Relaxed structures: I4/mmm TiH2(101) on Cmce Bi2TeO6(110)

11 cells of TiH2(101) on 2 of Bi2TeO6(110), with [1-5-1] along [1-10]; the film is strained by +3.4% and −2.3% in the plane and −0.6% along its normal. The learned potential PET-MAD placed the film on the substrate, for up to three pairs of terminations. DFT then relaxed up to 6 Å on each side of the interface, with the rest of the substrate held and the rest of the film rigid, and the same atoms of each slab alone.

The interface (32 Bi, 88 H, 96 O, 16 Te and 44 Ti atoms), relaxed in r2SCAN+rVV10:
276
Lattice="0 8.6704 0 -10.7465 0 0 0 0 44.8" pbc="T T F"
O -6.954 2.498 7.014
O -1.58 2.498 7.014
Bi -10.7 5.441 7.826
Bi -5.327 5.441 7.826
O -8.58 4.553 7.862
O -3.207 4.553 7.862
O -9.476 7.09 8.259
O -4.102 7.09 8.259
Te -8.049 2.815 8.429
Te -2.676 2.815 8.429
O -6.697 7.051 8.366
O -1.323 7.051 8.366
Bi -5.489 0.024 9.111
Bi -0.115 0.024 9.111
O -7.912 1.089 9.175
O -2.538 1.089 9.175
O -9.851 2.756 9.382
O -4.478 2.756 9.382
O -7.067 3.693 9.804
O -1.694 3.693 9.804
Bi -8.133 6.435 9.896
Bi -2.76 6.435 9.896
O -10.464 5.318 10.048
O -5.091 5.318 10.048
O -9.492 8.027 10.823
O -4.119 8.027 10.823
Te -5.415 3.627 10.881
Te -0.042 3.627 10.881
O -6.76 8.032 10.86
O -1.387 8.032 10.86
O -5.753 1.924 11.561
O -0.38 1.924 11.561
Bi -8.034 0.974 11.685
Bi -2.661 0.974 11.685
O -9.191 3.71 12.003
O -3.818 3.71 12.003
O -6.479 4.586 12.171
O -1.106 4.586 12.171
Bi -10.719 7.266 12.561
Bi -5.346 7.266 12.561
O -8.453 6.258 12.854
O -3.08 6.258 12.854
O -9.403 0.172 13.424
O -6.717 0.208 13.412
O -4.03 0.172 13.424
O -1.343 0.208 13.412
Te -8.06 4.525 13.418
Te -2.687 4.525 13.418
O -7.667 2.793 13.981
O -2.293 2.793 13.981
Bi -5.425 1.828 14.295
Bi -0.052 1.828 14.295
O -6.717 5.36 14.556
O -1.343 5.36 14.556
O -9.403 4.52 14.829
O -4.03 4.52 14.829
Bi -8.112 8.051 15.091
Bi -2.739 8.051 15.091
O -10.353 7.087 15.404
O -4.98 7.087 15.404
O -9.403 1.001 15.973
O -6.717 1.037 15.962
O -4.03 1.001 15.973
O -1.343 1.037 15.962
Te -5.373 5.354 15.967
Te 0 5.354 15.967
O -5.766 3.622 16.531
O -0.393 3.622 16.531
Bi -8.008 2.657 16.844
Bi -2.635 2.657 16.844
O -6.717 6.189 17.106
O -1.343 6.189 17.106
O -9.403 5.349 17.379
O -4.03 5.349 17.379
Bi -10.695 0.21 17.64
Bi -5.321 0.21 17.64
O -8.453 7.916 17.954
O -3.08 7.916 17.954
O -9.403 1.83 18.523
O -4.03 1.83 18.523
O -6.717 1.866 18.511
O -1.343 1.866 18.511
Te -8.06 6.183 18.517
Te -2.687 6.183 18.517
O -7.667 4.451 19.08
O -2.293 4.451 19.08
Bi -5.425 3.486 19.394
Bi -0.052 3.486 19.394
O -6.717 7.018 19.655
O -1.343 7.018 19.655
O -9.403 6.178 19.928
O -4.03 6.178 19.928
Bi -8.112 1.039 20.19
Bi -2.739 1.039 20.19
O -10.353 0.074 20.503
O -4.98 0.074 20.503
O -9.403 2.659 21.073
O -6.717 2.695 21.061
O -4.03 2.659 21.073
O -1.343 2.695 21.061
Te -5.373 7.012 21.067
Te 0 7.012 21.067
O -5.766 5.28 21.63
O -0.393 5.28 21.63
Bi -2.65 4.295 21.894
Bi -7.967 4.316 21.962
O -6.718 7.873 22.215
O -1.308 7.863 22.266
O -3.997 7.074 22.423
O -9.445 7.01 22.533
Bi -5.333 1.761 22.688
Bi -10.655 1.857 22.763
O -8.494 0.901 23.107
O -3.008 0.916 23.246
O -6.698 3.391 23.583
O -3.996 3.357 23.562
O -1.345 3.558 23.625
O -9.386 3.558 23.69
Te -8.032 7.829 23.675
Te -2.68 7.775 23.674
O -2.342 5.93 23.994
O -7.648 6.04 24.092
Bi -0.134 5.245 24.248
Bi -5.319 4.927 24.462
O -6.818 8.614 24.91
O -4.222 7.643 24.966
O -1.476 8.216 25.065
Bi -2.766 2.531 25.201
O -9.411 7.773 25.173
O -10.558 1.777 25.297
Bi -8.109 2.719 25.317
O -4.817 1.677 25.43
O -3.803 4.222 26.028
O -6.596 4.194 26.097
Te -5.181 0.054 26.299
Te -10.553 0.204 26.277
O -0.918 4.891 26.374
O -9.14 4.33 26.64
Bi -7.442 5.99 26.853
Bi -2.957 5.974 26.859
O -5.242 6.458 27.29
O -3.463 0.004 27.352
O -9.099 1.04 27.387
Ti -10.472 4.863 27.745
O -9.88 6.658 28.057
H -10.556 2.984 28.532
H -1.172 6.133 28.594
H -1.53 0.633 28.769
H -4.705 1.486 28.797
H -7.384 2.177 28.765
H -2.557 3.72 28.791
H -5.622 4.326 28.792
H -6.779 7.694 28.859
H -3.608 6.832 29.093
Ti -3.325 0.075 29.208
Ti -9.167 1.491 29.215
H -8.742 4.991 29.223
Ti -5.378 6.273 29.202
Ti -0.376 7.704 29.42
H -9.473 8.387 29.383
Ti -8.431 6.833 29.501
Ti -1.293 2.458 29.593
Ti -4.238 3.196 29.572
Ti -7.271 3.92 29.631
Ti -6.261 0.8 29.65
Ti -2.388 5.442 29.691
H -5.002 8.109 29.993
H -7.95 0.246 30.133
H -0.094 1.042 30.069
H -3.01 1.827 30.079
H -8.911 3.192 30.13
H -0.98 4.254 30.146
H -4.121 4.99 30.13
H -6.984 5.728 30.144
H -2.094 7.354 30.127
H -5.96 2.618 30.19
H -10.084 6.388 30.267
H -9.223 1.47 31.349
H -0.427 7.857 31.347
H -3.351 8.621 31.336
H -1.396 2.328 31.424
H -4.337 3.129 31.429
H -5.333 6.292 31.351
H -8.28 7.04 31.39
H -6.29 0.733 31.464
H -7.308 3.906 31.46
H -10.202 4.662 31.455
H -2.414 5.499 31.516
Ti -0.137 0.985 32.008
Ti -3.1 1.764 32.034
Ti -9.009 3.31 32.025
Ti -7.005 5.727 32.048
Ti -5.014 8.083 32.024
Ti -7.985 0.182 32.052
Ti -6.026 2.567 32.075
Ti -1.126 4.137 32.057
Ti -4.118 4.957 32.067
Ti -9.945 6.476 32.054
Ti -2.097 7.329 32.057
H -1.848 0.453 32.653
H -4.784 1.218 32.672
H -7.727 1.998 32.669
H -10.672 2.772 32.676
H -2.856 3.588 32.682
H -5.793 4.381 32.676
H -8.702 5.137 32.671
H -0.895 5.958 32.673
H -3.805 6.752 32.654
H -6.731 7.531 32.655
H -9.681 8.305 32.652
H -8.071 0.169 33.954
H -0.256 0.957 33.954
H -3.187 1.745 33.954
H -6.117 2.533 33.954
H -9.048 3.321 33.954
H -1.233 4.11 33.954
H -4.163 4.898 33.954
H -7.094 5.686 33.954
H -10.025 6.474 33.954
H -2.209 7.263 33.954
H -5.14 8.051 33.954
Ti -1.954 0.399 34.561
Ti -4.885 1.187 34.561
Ti -7.816 1.976 34.561
Ti 0 2.764 34.561
Ti -2.931 3.552 34.561
Ti -5.862 4.34 34.561
Ti -8.793 5.128 34.561
Ti -0.977 5.917 34.561
Ti -3.908 6.705 34.561
Ti -6.839 7.493 34.561
Ti -9.77 8.281 34.561
H -6.586 0.634 35.207
H -9.517 1.422 35.207
H -1.702 2.21 35.207
H -4.632 2.998 35.207
H -7.563 3.787 35.207
H -10.494 4.575 35.207
H -2.679 5.363 35.207
H -5.609 6.151 35.207
H -8.54 6.939 35.207
H -0.725 7.728 35.207
H -3.656 8.516 35.207
H -2.023 0.376 36.471
H -4.954 1.164 36.471
H -7.885 1.952 36.471
H -0.069 2.74 36.471
H -3 3.529 36.471
H -5.931 4.317 36.471
H -8.862 5.105 36.471
H -1.046 5.893 36.471
H -3.977 6.681 36.471
H -6.908 7.47 36.471
H -9.839 8.258 36.471
Ti -6.658 0.607 37.047
Ti -9.588 1.395 37.047
Ti -1.773 2.183 37.047
Ti -4.704 2.972 37.047
Ti -7.635 3.76 37.047
Ti -10.565 4.548 37.047
Ti -2.75 5.336 37.047
Ti -5.681 6.125 37.047
Ti -8.611 6.913 37.047
Ti -0.796 7.701 37.047
Ti -3.727 8.489 37.047
H -8.318 0.068 37.836
H -0.502 0.856 37.836
H -3.433 1.644 37.836
H -6.364 2.432 37.836
H -9.295 3.22 37.836
H -1.479 4.009 37.836
H -4.41 4.797 37.836
H -7.341 5.585 37.836
H -10.272 6.373 37.836
H -2.456 7.162 37.836
H -5.387 7.95 37.836

The strained slab of I4/mmm TiH2(101) alone (88 H and 44 Ti atoms), relaxed in r2SCAN+rVV10:
132
Lattice="0 8.6704 0 -10.7465 0 0 0 0 22.4" pbc="T T F"
H -1.57 0.592 6.579
H -4.5 1.38 6.579
H -7.431 2.169 6.58
H -10.362 2.957 6.58
H -2.546 3.745 6.579
H -5.477 4.533 6.579
H -8.408 5.322 6.58
H -0.593 6.11 6.58
H -3.523 6.898 6.579
H -6.454 7.686 6.579
H -9.385 8.475 6.58
Ti -3.227 0.053 7.421
Ti -6.158 0.842 7.421
Ti -9.089 1.63 7.421
Ti -1.274 2.418 7.421
Ti -4.204 3.206 7.421
Ti -7.135 3.994 7.421
Ti -10.066 4.783 7.421
Ti -2.25 5.571 7.421
Ti -5.181 6.359 7.421
Ti -8.112 7.147 7.421
Ti -0.296 7.936 7.421
H -7.86 0.284 7.989
H -0.044 1.072 7.989
H -2.975 1.86 7.989
H -5.906 2.648 7.989
H -8.837 3.437 7.989
H -1.021 4.225 7.989
H -3.952 5.013 7.989
H -6.883 5.801 7.989
H -9.814 6.59 7.989
H -1.998 7.378 7.989
H -4.929 8.166 7.989
H -3.311 0.011 9.281
H -6.242 0.799 9.281
H -9.173 1.587 9.281
H -1.357 2.376 9.281
H -4.288 3.164 9.281
H -7.219 3.952 9.281
H -10.15 4.74 9.281
H -2.334 5.528 9.281
H -5.265 6.316 9.281
H -8.196 7.105 9.281
H -0.38 7.893 9.281
Ti -7.936 0.243 9.944
Ti -0.121 1.031 9.944
Ti -3.052 1.819 9.944
Ti -5.983 2.608 9.944
Ti -8.913 3.396 9.944
Ti -1.098 4.184 9.944
Ti -4.029 4.972 9.944
Ti -6.96 5.761 9.944
Ti -9.89 6.549 9.944
Ti -2.075 7.337 9.944
Ti -5.006 8.125 9.944
H -1.822 0.474 10.555
H -4.752 1.263 10.555
H -7.683 2.051 10.555
H -10.614 2.839 10.555
H -2.799 3.627 10.555
H -5.729 4.416 10.555
H -8.66 5.204 10.555
H -0.845 5.992 10.555
H -3.776 6.78 10.555
H -6.706 7.569 10.555
H -9.637 8.357 10.555
H -8.064 0.192 11.837
H -0.248 0.98 11.837
H -3.179 1.768 11.837
H -6.11 2.557 11.837
H -9.041 3.345 11.837
H -1.225 4.133 11.837
H -4.156 4.921 11.837
H -7.087 5.709 11.837
H -10.018 6.498 11.837
H -2.202 7.286 11.837
H -5.133 8.074 11.837
Ti -1.947 0.422 12.444
Ti -4.878 1.211 12.444
Ti -7.808 1.999 12.444
Ti -10.739 2.787 12.444
Ti -2.924 3.575 12.444
Ti -5.855 4.364 12.444
Ti -8.785 5.152 12.444
Ti -0.97 5.94 12.444
Ti -3.901 6.728 12.444
Ti -6.831 7.516 12.444
Ti -9.762 8.305 12.444
H -6.579 0.657 13.09
H -9.51 1.445 13.09
H -1.694 2.233 13.09
H -4.625 3.022 13.09
H -7.556 3.81 13.09
H -10.487 4.598 13.09
H -2.671 5.386 13.09
H -5.602 6.175 13.09
H -8.533 6.963 13.09
H -0.717 7.751 13.09
H -3.648 8.539 13.09
H -2.015 0.399 14.354
H -4.946 1.187 14.354
H -7.877 1.975 14.354
H -0.062 2.764 14.354
H -2.992 3.552 14.354
H -5.923 4.34 14.354
H -8.854 5.128 14.354
H -1.038 5.917 14.354
H -3.969 6.705 14.354
H -6.9 7.493 14.354
H -9.831 8.281 14.354
Ti -6.65 0.63 14.93
Ti -9.581 1.419 14.93
Ti -1.765 2.207 14.93
Ti -4.696 2.995 14.93
Ti -7.627 3.783 14.93
Ti -10.558 4.571 14.93
Ti -2.742 5.36 14.93
Ti -5.673 6.148 14.93
Ti -8.604 6.936 14.93
Ti -0.788 7.724 14.93
Ti -3.719 8.513 14.93
H -8.31 0.091 15.719
H -0.495 0.879 15.719
H -3.426 1.667 15.719
H -6.357 2.455 15.719
H -9.287 3.244 15.719
H -1.472 4.032 15.719
H -4.403 4.82 15.719
H -7.333 5.608 15.719
H -10.264 6.397 15.719
H -2.449 7.185 15.719
H -5.38 7.973 15.719

The interface (32 Bi, 88 H, 96 O, 16 Te and 44 Ti atoms), relaxed in r2SCAN+rVV10:
276
Lattice="0 8.6704 0 -10.7465 0 0 0 0 44.8" pbc="T T F"
O -8.677 2.258 6.95
O -3.304 2.258 6.95
Bi -10.545 5.498 7.946
Bi -5.172 5.498 7.946
O -8.37 4.639 8.293
O -2.996 4.639 8.293
O -9.336 7.132 8.426
O -3.963 7.132 8.426
O -6.55 7.064 8.518
O -1.177 7.064 8.518
Te -8.064 2.768 8.568
Te -2.691 2.768 8.568
O -6.291 3.376 9.186
O -0.917 3.376 9.186
Bi -5.382 0.052 9.28
Bi -0.009 0.052 9.28
O -7.642 1.069 9.275
O -2.269 1.069 9.275
Bi -8.02 6.433 10.036
Bi -2.647 6.433 10.036
O -9.21 2.81 10.121
O -3.836 2.81 10.121
O -10.43 5.338 10.232
O -5.057 5.338 10.232
Te -5.383 3.627 10.994
Te -0.01 3.627 10.994
O -9.419 8.023 10.984
O -6.667 8.047 11.005
O -4.045 8.023 10.984
O -1.294 8.047 11.005
O -5.787 1.91 11.578
O -0.414 1.91 11.578
Bi -7.985 0.972 11.804
Bi -2.612 0.972 11.804
O -6.907 4.432 11.913
O -1.534 4.432 11.913
O -9.61 3.815 12.522
O -4.237 3.815 12.522
Bi -10.676 7.273 12.7
Bi -5.303 7.273 12.7
O -8.453 6.258 12.993
O -3.08 6.258 12.993
O -9.403 0.172 13.562
O -6.717 0.208 13.55
O -4.03 0.172 13.562
O -1.343 0.208 13.55
Te -8.06 4.525 13.556
Te -2.687 4.525 13.556
O -7.667 2.793 14.119
O -2.293 2.793 14.119
Bi -5.425 1.828 14.433
Bi -0.052 1.828 14.433
O -6.717 5.36 14.694
O -1.343 5.36 14.694
O -9.403 4.52 14.967
O -4.03 4.52 14.967
Bi -8.112 8.051 15.229
Bi -2.739 8.051 15.229
O -10.353 7.087 15.542
O -4.98 7.087 15.542
O -9.403 1.001 16.111
O -6.717 1.037 16.1
O -4.03 1.001 16.111
O -1.343 1.037 16.1
Te -5.373 5.354 16.106
Te 0 5.354 16.106
O -5.766 3.622 16.669
O -0.393 3.622 16.669
Bi -8.008 2.657 16.983
Bi -2.635 2.657 16.983
O -6.717 6.189 17.244
O -1.343 6.189 17.244
O -9.403 5.349 17.517
O -4.03 5.349 17.517
Bi -10.695 0.21 17.778
Bi -5.321 0.21 17.778
O -8.453 7.916 18.092
O -3.08 7.916 18.092
O -6.717 1.866 18.649
O -1.343 1.866 18.649
O -9.403 1.83 18.661
O -4.03 1.83 18.661
Te -8.06 6.183 18.655
Te -2.687 6.183 18.655
O -7.667 4.451 19.218
O -2.293 4.451 19.218
Bi -5.425 3.486 19.532
Bi -0.052 3.486 19.532
O -6.717 7.018 19.793
O -1.343 7.018 19.793
O -9.403 6.178 20.067
O -4.03 6.178 20.067
Bi -8.112 1.039 20.328
Bi -2.739 1.039 20.328
O -10.353 0.074 20.642
O -4.98 0.074 20.642
O -9.403 2.659 21.211
O -6.717 2.695 21.199
O -4.03 2.659 21.211
O -1.343 2.695 21.199
Te -5.373 7.012 21.205
Te 0 7.012 21.205
O -5.766 5.28 21.768
O -0.393 5.28 21.768
Bi -8.015 4.343 22.035
Bi -2.676 4.296 22.058
O -6.834 7.822 22.276
O -1.413 7.828 22.299
O -9.565 7.156 22.735
O -4.161 7.171 22.7
Bi -5.328 1.78 22.826
Bi -10.677 1.884 22.904
O -2.881 0.96 23.342
O -8.236 0.931 23.481
O -6.771 3.397 23.652
O -4.073 3.405 23.715
O -9.435 3.569 23.741
O -1.383 3.53 23.794
Te -8.023 7.745 23.833
Te -2.669 7.811 23.792
O -7.798 5.878 24.074
O -2.397 5.96 24.131
Bi -0.031 5.219 24.43
Bi -5.462 4.982 24.558
O -6.42 7.812 24.989
O -1.152 8.064 25.084
Bi -7.941 2.597 25.345
O -3.821 8.031 25.309
O -5.797 1.698 25.431
O -10.56 1.816 25.435
Bi -2.697 2.755 25.424
O -9.182 7.76 25.351
O -6.795 4.268 26.168
O -4.035 4.256 26.214
Te -5.496 0.114 26.438
Te -0.07 0.268 26.407
O -1.385 4.404 26.534
O -9.631 4.884 26.51
Bi -7.718 6.079 26.862
Bi -3.174 6.073 26.871
O -5.367 6.584 27.313
O -7.245 0.081 27.386
O -1.545 1.158 27.407
Ti -0.164 4.902 27.798
O -0.754 6.702 28.089
H -0.102 3.059 28.586
H -9.453 6.236 28.629
H -9.107 0.734 28.822
H -5.969 1.571 28.84
H -3.258 2.26 28.798
H -8.094 3.829 28.829
H -5.031 4.444 28.832
H -3.843 7.771 28.895
H -7.036 6.912 29.115
H -1.935 5.043 29.169
Ti -5.26 6.381 29.25
Ti -7.323 0.164 29.277
Ti -1.478 1.577 29.264
H -1.176 8.464 29.367
Ti -2.206 6.902 29.538
Ti -10.264 7.802 29.45
Ti -9.353 2.541 29.637
Ti -6.415 3.296 29.604
Ti -4.391 0.873 29.664
Ti -3.394 3.987 29.681
Ti -8.264 5.545 29.758
H -5.644 8.189 30.025
H -10.553 1.119 30.107
H -7.636 1.922 30.125
H -2.699 0.323 30.17
H -4.699 2.692 30.219
H -1.743 3.274 30.175
H -9.673 4.345 30.181
H -6.527 5.089 30.168
H -3.654 5.804 30.178
H -8.547 7.444 30.168
H -0.545 6.472 30.298
H -7.293 0.043 31.379
H -1.424 1.558 31.386
H -5.305 6.38 31.389
H -2.362 7.124 31.424
H -10.217 7.943 31.384
H -4.356 0.819 31.486
H -9.251 2.414 31.466
H -6.308 3.216 31.462
H -3.34 3.983 31.503
H -0.444 4.745 31.494
H -8.23 5.584 31.569
Ti -10.511 1.07 32.046
Ti -2.662 0.267 32.084
Ti -7.544 1.853 32.075
Ti -4.623 2.648 32.113
Ti -1.634 3.393 32.062
Ti -9.519 4.224 32.096
Ti -6.517 5.042 32.104
Ti -3.633 5.809 32.084
Ti -0.697 6.56 32.087
Ti -8.546 7.418 32.098
Ti -5.627 8.168 32.061
H -8.797 0.542 32.691
H -5.861 1.302 32.707
H -2.919 2.08 32.705
H -10.719 2.858 32.713
H -7.787 3.677 32.719
H -4.846 4.463 32.714
H -1.939 5.221 32.708
H -9.748 6.045 32.712
H -6.835 6.839 32.691
H -3.911 7.614 32.69
H -0.965 8.389 32.688
H -2.571 0.253 33.99
H -10.386 1.041 33.99
H -7.455 1.829 33.99
H -4.524 2.617 33.99
H -1.594 3.405 33.99
H -9.409 4.194 33.99
H -6.478 4.982 33.99
H -3.548 5.77 33.99
H -0.617 6.558 33.99
H -8.432 7.347 33.99
H -5.501 8.135 33.99
Ti -8.688 0.483 34.597
Ti -5.757 1.271 34.597
Ti -2.826 2.06 34.597
Ti -10.642 2.848 34.597
Ti -7.711 3.636 34.597
Ti -4.78 4.424 34.597
Ti -1.849 5.213 34.597
Ti -9.665 6.001 34.597
Ti -6.734 6.789 34.597
Ti -3.803 7.577 34.597
Ti -0.872 8.365 34.597
H -4.056 0.718 35.243
H -1.125 1.506 35.243
H -8.94 2.294 35.243
H -6.009 3.083 35.243
H -3.079 3.871 35.243
H -0.148 4.659 35.243
H -7.963 5.447 35.243
H -5.032 6.235 35.243
H -2.102 7.024 35.243
H -9.917 7.812 35.243
H -6.986 8.6 35.243
H -8.619 0.46 36.507
H -5.688 1.248 36.507
H -2.757 2.036 36.507
H -10.573 2.825 36.507
H -7.642 3.613 36.507
H -4.711 4.401 36.507
H -1.78 5.189 36.507
H -9.596 5.977 36.507
H -6.665 6.766 36.507
H -3.734 7.554 36.507
H -0.803 8.342 36.507
Ti -3.984 0.691 37.083
Ti -1.053 1.479 37.083
Ti -8.869 2.268 37.083
Ti -5.938 3.056 37.083
Ti -3.007 3.844 37.083
Ti -0.076 4.632 37.083
Ti -7.892 5.42 37.083
Ti -4.961 6.209 37.083
Ti -2.03 6.997 37.083
Ti -9.846 7.785 37.083
Ti -6.915 8.573 37.083
H -2.324 0.152 37.872
H -10.139 0.94 37.872
H -7.209 1.728 37.872
H -4.278 2.516 37.872
H -1.347 3.305 37.872
H -9.163 4.093 37.872
H -6.232 4.881 37.872
H -3.301 5.669 37.872
H -0.37 6.457 37.872
H -8.186 7.246 37.872
H -5.255 8.034 37.872
